Relaxed structures from a DFT study of (2,4-dimethylpentadienyl)(ethylcyclopentadienyl)ruthenium adsorbed on TiN(111), with a full layer of NH in the places of the next N

They can include metastable forms and reference structures, such as a clean host or a free molecule. Learned potentials proposed many of the starting structures, and made any amorphous part.

A slab (C14H32N48O12RuTi48), relaxed in r2SCAN+rVV10 with the first 48 atoms held:
155
Lattice="10.3475 0 0 -5.1737 8.9612 0 0 0 34" pbc="T T F"
O 1.725 0 5
O 6.898 0 5
O -0.862 1.494 5
O 4.311 1.494 5
O 1.725 2.987 5
O 6.898 2.987 5
O -0.862 4.481 5
O 4.311 4.481 5
O -3.449 5.974 5
O 1.725 5.974 5
O -0.862 7.468 5
O 4.311 7.468 5
Ti 3.449 0 5.95
Ti 8.623 0 5.95
Ti 0.862 1.494 5.95
Ti 6.036 1.494 5.95
Ti -1.725 2.987 5.95
Ti 3.449 2.987 5.95
Ti 0.862 4.481 5.95
Ti 6.036 4.481 5.95
Ti -1.725 5.974 5.95
Ti 3.449 5.974 5.95
Ti -4.311 7.468 5.95
Ti 0.862 7.468 5.95
N 0 0 7.17
N 5.174 0 7.17
N 2.587 1.494 7.17
N 7.761 1.494 7.17
N 0 2.987 7.17
N 5.174 2.987 7.17
N -2.587 4.481 7.17
N 2.587 4.481 7.17
N 0 5.974 7.17
N 5.174 5.974 7.17
N -2.587 7.468 7.17
N 2.587 7.468 7.17
Ti 1.725 0 8.389
Ti 6.898 0 8.389
Ti -0.862 1.494 8.389
Ti 4.311 1.494 8.389
Ti 1.725 2.987 8.389
Ti 6.898 2.987 8.389
Ti -0.862 4.481 8.389
Ti 4.311 4.481 8.389
Ti -3.449 5.974 8.389
Ti 1.725 5.974 8.389
Ti -0.862 7.468 8.389
Ti 4.311 7.468 8.389
N 8.623 0 9.611
N 0.863 1.493 9.61
N 6.036 1.493 9.609
N -1.724 2.988 9.61
N 3.449 2.987 9.609
N 0.862 4.481 9.611
N 6.037 4.483 9.611
N -1.724 5.975 9.612
N 3.45 5.975 9.611
N -4.311 7.468 9.611
N 0.862 7.467 9.611
N -1.724 8.96 9.611
Ti 0.001 0 10.836
Ti 5.178 0 10.836
Ti 2.586 1.498 10.833
Ti 7.761 1.495 10.832
Ti -0.001 2.986 10.832
Ti 5.174 2.988 10.828
Ti -2.586 4.479 10.837
Ti 2.59 4.481 10.832
Ti 0.001 5.976 10.839
Ti 5.174 5.977 10.836
Ti -2.587 7.467 10.842
Ti 2.586 7.468 10.835
N -0.862 1.495 12.049
N 4.313 1.496 12.044
N 1.726 2.986 12.049
N 6.9 2.988 12.049
N 4.312 4.481 12.048
N 1.722 -0.001 12.053
N -0.863 4.48 12.051
N -3.449 5.976 12.056
N 1.725 5.977 12.053
N -0.859 7.466 12.056
N 4.314 7.468 12.053
N 1.724 8.96 12.052
Ti 3.452 0.002 13.274
Ti 8.62 0.004 13.274
Ti 0.871 1.493 13.286
Ti 6.043 1.505 13.273
Ti -1.716 2.989 13.287
Ti 3.457 2.989 13.28
Ti 0.869 4.476 13.272
Ti 6.037 4.488 13.279
Ti -1.724 5.978 13.296
Ti 3.445 5.98 13.284
Ti -4.31 7.471 13.305
Ti 0.859 7.475 13.303
N 2.594 1.496 14.349
N -0.002 0.002 14.359
N 5.173 0.01 14.353
N 7.763 1.496 14.355
N 0.003 2.987 14.356
N 5.175 2.987 14.357
N -2.586 4.479 14.357
N 2.588 4.48 14.352
N 0.002 5.969 14.353
N 5.169 5.972 14.355
N -2.583 7.471 14.356
N 2.587 7.469 14.361
H 10.249 0.027 15.368
H 5.142 0.128 15.359
H 2.603 1.462 15.361
H 7.753 1.478 15.37
H 0.013 2.961 15.37
H 5.169 2.989 15.372
H 2.617 4.445 15.365
H 7.717 4.44 15.369
H 0.035 5.839 15.357
H 5.142 5.954 15.369
H -2.528 7.502 15.371
H 2.591 7.465 15.376
H -0.164 7.449 16.459
H -4.248 7.515 16.727
H 1.314 0.342 16.894
H 1.261 4.751 17.032
H -1.22 4.887 16.956
H 6.788 5.873 17.035
C -3.762 6.863 17.441
H 2.534 1.513 17.541
H 0.572 3.2 17.534
C -0.284 7.471 17.532
C 1.96 0.604 17.722
C 0.663 4.256 17.801
C -0.71 4.924 17.924
H 5.274 0.655 18.05
C -0.587 6.344 18.373
C -0.119 8.611 18.381
Ru -2.178 7.854 18.535
H -1.33 4.367 18.633
H 1.211 4.32 18.743
C 6.257 6.895 18.83
C 1.574 0.417 19.086
H 6.609 4.804 19.145
H 4.982 5.335 19.556
C 6.039 5.618 19.596
C -4.091 8.123 19.556
C -0.595 6.806 19.724
C -0.307 8.2 19.73
H 2.681 2.108 19.805
C 1.83 1.495 20.105
H 0.963 2.16 20.176
H 6.328 5.711 20.644
H -0.792 6.194 20.593
H -4.253 8.046 20.628
H -0.258 8.839 20.599
H 2.026 1.084 21.097

A slab (C14H32N48O12RuTi48), relaxed in r2SCAN+rVV10 with the first 48 atoms held:
155
Lattice="10.3475 0 0 -5.1737 8.9612 0 0 0 34" pbc="T T F"
O 1.725 0 5
O 6.898 0 5
O -0.862 1.494 5
O 4.311 1.494 5
O 1.725 2.987 5
O 6.898 2.987 5
O -0.862 4.481 5
O 4.311 4.481 5
O -3.449 5.974 5
O 1.725 5.974 5
O -0.862 7.468 5
O 4.311 7.468 5
Ti 3.449 0 5.95
Ti 8.623 0 5.95
Ti 0.862 1.494 5.95
Ti 6.036 1.494 5.95
Ti -1.725 2.987 5.95
Ti 3.449 2.987 5.95
Ti 0.862 4.481 5.95
Ti 6.036 4.481 5.95
Ti -1.725 5.974 5.95
Ti 3.449 5.974 5.95
Ti -4.311 7.468 5.95
Ti 0.862 7.468 5.95
N 0 0 7.17
N 5.174 0 7.17
N 2.587 1.494 7.17
N 7.761 1.494 7.17
N 0 2.987 7.17
N 5.174 2.987 7.17
N -2.587 4.481 7.17
N 2.587 4.481 7.17
N 0 5.974 7.17
N 5.174 5.974 7.17
N -2.587 7.468 7.17
N 2.587 7.468 7.17
Ti 1.725 0 8.389
Ti 6.898 0 8.389
Ti -0.862 1.494 8.389
Ti 4.311 1.494 8.389
Ti 1.725 2.987 8.389
Ti 6.898 2.987 8.389
Ti -0.862 4.481 8.389
Ti 4.311 4.481 8.389
Ti -3.449 5.974 8.389
Ti 1.725 5.974 8.389
Ti -0.862 7.468 8.389
Ti 4.311 7.468 8.389
N 3.449 0.001 9.611
N 8.623 0.001 9.61
N 0.863 1.494 9.612
N 6.036 1.494 9.612
N -1.724 2.987 9.61
N 3.449 2.986 9.613
N 0.863 4.48 9.61
N 6.035 4.479 9.61
N -1.725 5.974 9.609
N 3.449 5.973 9.61
N -4.312 7.468 9.61
N 0.862 7.469 9.61
Ti 0.001 0.001 10.836
Ti 5.172 0.004 10.836
Ti 2.589 1.491 10.841
Ti 7.764 1.494 10.835
Ti 0 2.99 10.837
Ti 5.174 2.988 10.841
Ti 2.585 4.482 10.837
Ti 7.759 4.479 10.83
Ti 0.002 5.973 10.832
Ti 5.175 5.972 10.831
Ti -2.59 7.471 10.831
Ti 2.588 7.47 10.832
N 6.899 0.003 12.05
N -0.86 4.479 12.05
N 6.895 5.973 12.044
N -0.864 7.472 12.043
N 4.313 7.468 12.048
N 1.727 -0.001 12.056
N -0.862 1.494 12.052
N 4.311 1.491 12.061
N 1.723 2.991 12.055
N 6.898 2.986 12.053
N 4.312 4.48 12.051
N 1.723 5.972 12.052
Ti 3.451 0.001 13.305
Ti 8.624 0.006 13.285
Ti 0.859 1.499 13.28
Ti 6.034 1.493 13.294
Ti -1.727 2.993 13.283
Ti 3.452 2.99 13.287
Ti 0.863 4.489 13.309
Ti 6.039 4.487 13.286
Ti -1.721 5.974 13.255
Ti 3.456 5.977 13.276
Ti -4.309 7.474 13.283
Ti 0.871 7.466 13.27
N -0.004 5.983 14.346
N 2.591 7.47 14.341
N 10.345 0.001 14.356
N 2.584 1.497 14.359
N 7.76 1.493 14.362
N -0.002 2.988 14.362
N 5.176 2.991 14.355
N -2.587 4.486 14.351
N 2.59 4.483 14.364
N 5.176 5.976 14.359
N -2.585 7.458 14.351
N 0.003 8.952 14.361
H -0.127 6.101 15.347
H 2.51 1.538 15.37
H 7.778 1.492 15.377
H -0.022 2.978 15.377
H 5.176 2.997 15.368
H -2.574 4.492 15.366
H 2.6 4.489 15.379
H 5.15 5.965 15.373
H -2.591 7.296 15.352
H 2.612 7.447 15.353
H 0.067 8.835 15.368
H 5.176 8.953 15.371
H -1.822 8.843 16.334
H 1.432 6.362 16.826
H 0.166 5.028 16.968
H 5.616 1.322 17.105
H 3.617 2.837 17.079
H 1.759 8.109 17.178
H -1.571 4.776 17.402
C -1.84 8.695 17.404
C 1.338 7.17 17.539
H 5.056 3.696 17.641
C -0.618 5.217 17.69
H -3.427 7.142 17.689
C 4.356 2.891 17.883
C 5.087 1.553 18.037
C -2.706 7.819 18.127
C 4.139 0.443 18.361
Ru -0.605 7.244 18.482
H 5.844 1.634 18.823
H 3.831 3.161 18.802
C 1.483 6.962 18.946
C -0.341 5.193 19.09
H 2.345 8.892 19.309
C -2.454 7.984 19.517
C 0.732 5.961 19.634
H -2.271 4.451 19.656
C -1.424 8.957 19.66
H 3.351 7.543 19.818
C 2.318 7.904 19.771
C -1.249 4.461 20.041
H -0.928 3.419 20.139
H -2.941 7.45 20.319
H 4.171 0.342 20.594
H 0.821 5.959 20.717
H 1.945 8.003 20.792
H -1.255 4.911 21.035

A slab (C14H32N48O12RuTi48), relaxed in r2SCAN+rVV10 with the first 48 atoms held:
155
Lattice="10.3475 0 0 -5.1737 8.9612 0 0 0 34" pbc="T T F"
O 1.725 0 5
O 6.898 0 5
O -0.862 1.494 5
O 4.311 1.494 5
O 1.725 2.987 5
O 6.898 2.987 5
O -0.862 4.481 5
O 4.311 4.481 5
O -3.449 5.974 5
O 1.725 5.974 5
O -0.862 7.468 5
O 4.311 7.468 5
Ti 3.449 0 5.95
Ti 8.623 0 5.95
Ti 0.862 1.494 5.95
Ti 6.036 1.494 5.95
Ti -1.725 2.987 5.95
Ti 3.449 2.987 5.95
Ti 0.862 4.481 5.95
Ti 6.036 4.481 5.95
Ti -1.725 5.974 5.95
Ti 3.449 5.974 5.95
Ti -4.311 7.468 5.95
Ti 0.862 7.468 5.95
N 0 0 7.17
N 5.174 0 7.17
N 2.587 1.494 7.17
N 7.761 1.494 7.17
N 0 2.987 7.17
N 5.174 2.987 7.17
N -2.587 4.481 7.17
N 2.587 4.481 7.17
N 0 5.974 7.17
N 5.174 5.974 7.17
N -2.587 7.468 7.17
N 2.587 7.468 7.17
Ti 1.725 0 8.389
Ti 6.898 0 8.389
Ti -0.862 1.494 8.389
Ti 4.311 1.494 8.389
Ti 1.725 2.987 8.389
Ti 6.898 2.987 8.389
Ti -0.862 4.481 8.389
Ti 4.311 4.481 8.389
Ti -3.449 5.974 8.389
Ti 1.725 5.974 8.389
Ti -0.862 7.468 8.389
Ti 4.311 7.468 8.389
N 3.449 -0.001 9.611
N 8.622 0 9.611
N 0.862 1.493 9.611
N 6.035 1.494 9.61
N -1.725 2.987 9.611
N 3.449 2.987 9.61
N 0.862 4.481 9.61
N 6.036 4.482 9.61
N -1.724 5.974 9.611
N 3.449 5.975 9.611
N -4.311 7.468 9.611
N 0.862 7.468 9.611
Ti 5.176 0.001 10.835
Ti 2.588 1.493 10.836
Ti 7.76 1.494 10.834
Ti -0.002 2.991 10.835
Ti 5.174 2.99 10.832
Ti -2.587 4.481 10.834
Ti 2.587 4.483 10.833
Ti 0.001 5.973 10.835
Ti 5.173 5.973 10.836
Ti -2.588 7.469 10.838
Ti 2.585 7.469 10.835
Ti 5.173 8.96 10.837
N 4.312 1.493 12.05
N 9.482 1.493 12.049
N 1.724 2.99 12.048
N 6.897 2.988 12.05
N 6.897 0 12.052
N -0.862 4.48 12.053
N 4.312 4.483 12.05
N 1.724 5.973 12.052
N 6.897 5.975 12.052
N -0.862 7.468 12.051
N 4.311 7.468 12.054
N -3.449 8.959 12.055
Ti 3.449 0.001 13.291
Ti 8.617 0.005 13.286
Ti 0.865 1.492 13.274
Ti 6.03 1.498 13.282
Ti -1.723 2.989 13.285
Ti 3.453 2.997 13.274
Ti 0.867 4.482 13.292
Ti 6.039 4.487 13.285
Ti -1.72 5.971 13.279
Ti 3.451 5.981 13.283
Ti -4.309 7.472 13.296
Ti 0.862 7.47 13.283
N 2.585 1.498 14.338
N 0.001 2.981 14.348
N 5.171 0.001 14.36
N 10.344 0.003 14.356
N 7.758 1.498 14.353
N 5.172 2.989 14.355
N -2.587 4.48 14.358
N 2.588 4.479 14.36
N 0 5.975 14.358
N 5.173 5.974 14.361
N -2.584 7.464 14.357
N 2.585 7.469 14.358
H 2.619 1.569 15.346
H 10.286 0.013 15.369
H 7.686 1.518 15.363
H 0.015 2.887 15.357
H 5.17 3.001 15.37
H 2.6 4.497 15.375
H 7.76 4.476 15.373
H -0.009 5.964 15.373
H 5.169 5.965 15.376
H -2.55 7.404 15.37
H 2.563 7.442 15.372
H -0.003 8.923 15.374
H 1.711 0.125 16.382
H 8.53 0.204 16.687
H 0.703 3.974 16.821
H 4.336 1.558 17.002
H -1.152 2.491 17.024
H 3.004 2.685 17.023
C 1.853 0.082 17.453
H 7.051 0.439 17.631
C 8.115 0.178 17.697
C 3.593 2.021 17.666
C 0.673 4.219 17.885
H 0.151 5.177 17.993
C -0.979 2.325 18.087
H 5.775 7.282 18.054
H 2.999 8.116 18.07
C 2.711 0.94 18.218
H 1.696 4.375 18.234
H 4.906 3.637 18.259
C -3.897 8.078 18.334
C 8.828 1.118 18.633
C 4.312 2.847 18.724
C -0.013 3.169 18.717
Ru 0.605 1.109 18.961
H 4.99 2.23 19.317
H 3.603 3.316 19.409
C 2.647 0.49 19.575
C -3.401 8.336 19.652
C 9.08 0.745 19.986
C 0.383 2.952 20.074
H 3.659 8.675 20.23
H 3.162 0.937 20.412
H 1.282 3.486 20.373
H -3.651 7.79 20.548
H 8.915 1.428 20.806
H -0.342 2.876 20.871

The free adsorbate (C14H20Ru), relaxed in r2SCAN+rVV10:
35
C14H20Ru
Ru -0.127 0.495 -0.041
C 1.872 0.368 -0.913
C 1.551 -0.922 -0.394
C 1.492 -2.195 -1.173
C 2.86 -2.879 -1.24
C 1.375 -0.79 1.016
C 1.58 0.574 1.374
C 1.887 1.297 0.182
H 2.089 0.592 -1.947
H 0.764 -2.87 -0.714
H 1.131 -1.984 -2.182
H 3.225 -3.117 -0.239
H 3.595 -2.229 -1.715
H 2.805 -3.807 -1.812
H 1.118 -1.595 1.689
H 1.527 0.985 2.371
H 2.116 2.35 0.117
C -1.713 -0.629 -0.991
C -2.067 -0.349 0.364
C -2.326 -1.47 1.335
C -2.043 0.984 0.876
C -1.505 2.128 0.212
C -1.229 3.356 1.037
C -1.103 2.063 -1.158
H -1.536 -1.68 -1.209
H -2.165 -0.096 -1.815
H -1.767 -2.361 1.046
H -3.388 -1.737 1.327
H -2.051 -1.202 2.356
H -2.224 1.091 1.942
H -1.071 3.118 2.09
H -2.069 4.054 0.966
H -0.346 3.875 0.661
H -1.766 1.685 -1.923
H -0.494 2.899 -1.494

A slab (C14H32N48O12RuTi48), relaxed in rev-vdW-DF2 with the first 48 atoms held:
155
Lattice="10.362 0 0 -5.181 8.9737 0 0 0 34.0476" pbc="T T F"
O 1.727 0 5.007
O 6.908 0 5.007
O -0.863 1.496 5.007
O 4.317 1.496 5.007
O 1.727 2.991 5.007
O 6.908 2.991 5.007
O -0.863 4.487 5.007
O 4.317 4.487 5.007
O -3.454 5.982 5.007
O 1.727 5.982 5.007
O -0.863 7.479 5.007
O 4.317 7.479 5.007
Ti 3.454 0 5.958
Ti 8.635 0 5.958
Ti 0.863 1.496 5.958
Ti 6.045 1.496 5.958
Ti -1.727 2.991 5.958
Ti 3.454 2.991 5.958
Ti 0.863 4.487 5.958
Ti 6.045 4.487 5.958
Ti -1.727 5.982 5.958
Ti 3.454 5.982 5.958
Ti -4.317 7.479 5.958
Ti 0.863 7.479 5.958
N 0 0 7.18
N 5.181 0 7.18
N 2.591 1.496 7.18
N 7.772 1.496 7.18
N 0 2.991 7.18
N 5.181 2.991 7.18
N -2.591 4.487 7.18
N 2.591 4.487 7.18
N 0 5.982 7.18
N 5.181 5.982 7.18
N -2.591 7.479 7.18
N 2.591 7.479 7.18
Ti 1.727 0 8.401
Ti 6.908 0 8.401
Ti -0.863 1.496 8.401
Ti 4.317 1.496 8.401
Ti 1.727 2.991 8.401
Ti 6.908 2.991 8.401
Ti -0.863 4.487 8.401
Ti 4.317 4.487 8.401
Ti -3.454 5.982 8.401
Ti 1.727 5.982 8.401
Ti -0.863 7.479 8.401
Ti 4.317 7.479 8.401
N 3.454 -0.001 9.624
N 8.635 0 9.624
N 0.864 1.495 9.623
N 6.045 1.496 9.623
N -1.727 2.992 9.623
N 3.454 2.992 9.623
N 0.863 4.487 9.624
N 6.045 4.489 9.624
N -1.727 5.983 9.625
N 3.454 5.984 9.624
N -4.317 7.479 9.624
N 0.863 7.478 9.624
Ti 7.772 1.497 10.848
Ti 0 2.991 10.849
Ti 5.181 2.993 10.845
Ti 2.593 4.487 10.849
Ti 0.001 0.001 10.851
Ti 5.184 0.001 10.851
Ti 2.59 1.499 10.85
Ti -2.589 4.486 10.852
Ti 0.002 5.985 10.854
Ti 5.182 5.985 10.852
Ti -2.59 7.479 10.857
Ti 2.59 7.479 10.851
N -0.863 1.496 12.065
N 4.318 1.497 12.063
N 1.728 2.99 12.066
N 6.909 2.992 12.065
N -0.864 4.487 12.067
N 4.317 4.487 12.065
N -3.454 5.984 12.071
N 1.727 5.984 12.068
N -0.861 7.478 12.072
N 4.32 7.478 12.069
N -3.455 8.973 12.07
N 1.727 8.973 12.068
Ti 3.456 0.001 13.293
Ti 8.632 0.004 13.29
Ti 0.871 1.494 13.3
Ti 6.05 1.505 13.289
Ti -1.72 2.992 13.3
Ti 3.46 2.992 13.298
Ti 0.869 4.482 13.29
Ti 6.045 4.492 13.294
Ti -1.728 5.985 13.308
Ti 3.449 5.987 13.298
Ti -4.316 7.48 13.318
Ti 0.86 7.484 13.315
N 5.181 0.007 14.38
N 10.36 0.001 14.383
N 2.596 1.497 14.379
N 7.773 1.497 14.382
N 0.002 2.99 14.382
N 5.182 2.991 14.384
N -2.589 4.485 14.382
N 2.592 4.486 14.378
N 0.001 5.978 14.378
N 5.176 5.979 14.38
N -2.588 7.48 14.383
N 2.59 7.479 14.386
H 10.282 0.027 15.404
H 5.162 0.108 15.398
H 2.602 1.467 15.402
H 7.765 1.483 15.406
H 0.007 2.961 15.405
H 5.18 2.993 15.408
H 2.608 4.458 15.401
H 7.741 4.453 15.404
H 0.025 5.881 15.395
H 5.146 5.951 15.402
H -2.538 7.497 15.408
H 2.599 7.481 15.411
H -0.156 7.461 16.618
H 6.101 7.326 16.809
H 1.229 0.146 17.009
H -1.096 4.822 17.03
H 6.856 5.696 17.1
H 1.421 4.87 17.188
H 0.794 3.239 17.542
C -3.757 6.676 17.524
H 2.407 1.355 17.693
C -0.303 7.449 17.697
C 1.856 0.42 17.858
C 0.818 4.28 17.896
C -0.598 4.864 18.015
H 5.15 0.633 18.278
C -0.565 6.28 18.505
C -0.211 8.576 18.581
H -1.2 4.246 18.702
Ru -2.233 7.713 18.675
H 1.332 4.298 18.87
C 6.245 6.667 18.911
C 1.446 0.2 19.216
H 6.672 4.574 19.2
H 5 5.037 19.566
C 6.052 5.364 19.647
C -4.187 7.887 19.657
C -0.618 6.707 19.872
C -0.402 8.117 19.92
H 2.48 1.924 19.997
C 1.626 1.281 20.254
H 0.732 1.928 20.289
H 6.302 5.446 20.715
H -0.798 6.058 20.728
H -4.377 7.786 20.731
H -0.398 8.736 20.814
H 1.788 0.867 21.26

A slab (C14H32N48O12RuTi48), relaxed in vdW-DF2 with the first 48 atoms held:
155
Lattice="10.6041 0 0 -5.3021 9.1834 0 0 0 34.8432" pbc="T T F"
O 1.768 0 5.124
O 7.069 0 5.124
O -0.883 1.531 5.124
O 4.418 1.531 5.124
O 1.768 3.061 5.124
O 7.069 3.061 5.124
O -0.883 4.592 5.124
O 4.418 4.592 5.124
O -3.535 6.122 5.124
O 1.768 6.122 5.124
O -0.883 7.653 5.124
O 4.418 7.653 5.124
Ti 3.534 0 6.098
Ti 8.837 0 6.098
Ti 0.883 1.531 6.098
Ti 6.186 1.531 6.098
Ti -1.768 3.061 6.098
Ti 3.534 3.061 6.098
Ti 0.883 4.592 6.098
Ti 6.186 4.592 6.098
Ti -1.768 6.122 6.098
Ti 3.534 6.122 6.098
Ti -4.418 7.653 6.098
Ti 0.883 7.653 6.098
N 0 0 7.348
N 5.302 0 7.348
N 2.651 1.531 7.348
N 7.953 1.531 7.348
N 0 3.061 7.348
N 5.302 3.061 7.348
N -2.651 4.592 7.348
N 2.651 4.592 7.348
N 0 6.122 7.348
N 5.302 6.122 7.348
N -2.651 7.653 7.348
N 2.651 7.653 7.348
Ti 1.768 0 8.597
Ti 7.069 0 8.597
Ti -0.883 1.531 8.597
Ti 4.418 1.531 8.597
Ti 1.768 3.061 8.597
Ti 7.069 3.061 8.597
Ti -0.883 4.592 8.597
Ti 4.418 4.592 8.597
Ti -3.535 6.122 8.597
Ti 1.768 6.122 8.597
Ti -0.883 7.653 8.597
Ti 4.418 7.653 8.597
N 3.535 0 9.847
N 8.837 0.001 9.848
N 0.884 1.531 9.847
N 6.186 1.532 9.847
N -1.767 3.062 9.847
N 3.535 3.062 9.846
N 0.884 4.592 9.848
N 6.186 4.593 9.848
N -1.767 6.123 9.848
N 3.535 6.123 9.848
N -4.418 7.654 9.848
N 0.883 7.653 9.847
Ti 0.001 0.001 11.104
Ti 5.306 0.002 11.102
Ti 2.651 1.536 11.102
Ti 7.953 1.533 11.101
Ti -0.002 3.062 11.102
Ti 5.302 3.063 11.098
Ti -2.65 4.591 11.104
Ti 2.653 4.592 11.102
Ti 0.002 6.126 11.105
Ti 5.303 6.126 11.105
Ti -2.652 7.655 11.107
Ti 2.65 7.654 11.103
N 1.766 0 12.348
N 7.069 0.001 12.346
N -0.884 1.532 12.345
N 4.419 1.533 12.341
N 1.768 3.062 12.345
N 7.07 3.063 12.345
N -0.884 4.592 12.346
N 4.418 4.592 12.344
N -3.535 6.124 12.349
N 1.768 6.124 12.347
N -0.881 7.654 12.346
N 4.42 7.654 12.348
Ti 3.536 0.003 13.605
Ti 8.835 0.005 13.607
Ti 0.891 1.532 13.614
Ti 6.19 1.54 13.607
Ti -1.762 3.063 13.619
Ti 3.54 3.066 13.615
Ti 0.887 4.591 13.61
Ti 6.187 4.597 13.611
Ti -1.769 6.125 13.614
Ti 3.531 6.129 13.613
Ti -4.417 7.656 13.634
Ti 0.881 7.661 13.625
N 5.3 0.006 14.692
N 10.602 0.002 14.695
N 2.655 1.533 14.69
N 7.954 1.532 14.696
N 0.002 3.061 14.698
N 5.302 3.062 14.697
N -2.65 4.592 14.695
N 2.652 4.592 14.693
N 0 6.122 14.69
N 5.298 6.121 14.694
N -2.647 7.655 14.693
N 2.649 7.655 14.698
H 10.551 0.028 15.713
H 5.276 0.071 15.708
H 2.666 1.515 15.709
H 7.948 1.522 15.716
H 0.006 3.039 15.717
H 5.302 3.062 15.717
H 2.66 4.576 15.712
H 7.938 4.582 15.715
H 0.001 6.083 15.707
H 5.272 6.094 15.712
H -2.591 7.662 15.711
H 2.66 7.658 15.719
H -0.017 7.73 17.126
H 6.344 7.333 17.204
H 1.307 0 17.321
H -0.934 5.044 17.433
H 1.591 5.136 17.612
H 7.07 5.729 17.611
H 0.979 3.493 17.872
H 2.387 1.297 17.969
C -3.797 6.724 17.966
C 1.876 0.357 18.167
C -0.205 7.684 18.187
C 0.993 4.508 18.279
C -0.446 5.071 18.413
H 5.304 0.64 18.847
C -0.453 6.482 18.951
H -1.031 4.422 19.074
Ru -2.249 7.885 19.097
C -0.172 8.791 19.109
H 1.492 4.48 19.252
C 6.416 6.814 19.341
C 1.434 0.171 19.52
H 6.87 4.748 19.796
C -4.3 8.078 20.014
H 5.186 5.194 20.063
C 6.22 5.546 20.162
H 2.376 1.971 20.269
C -0.555 6.865 20.331
C -0.383 8.281 20.429
C 1.534 1.32 20.516
H 0.627 1.934 20.472
H -4.534 8.033 21.073
H 6.426 5.704 21.223
H -0.736 6.189 21.154
H -0.413 8.863 21.337
H 1.657 0.967 21.542
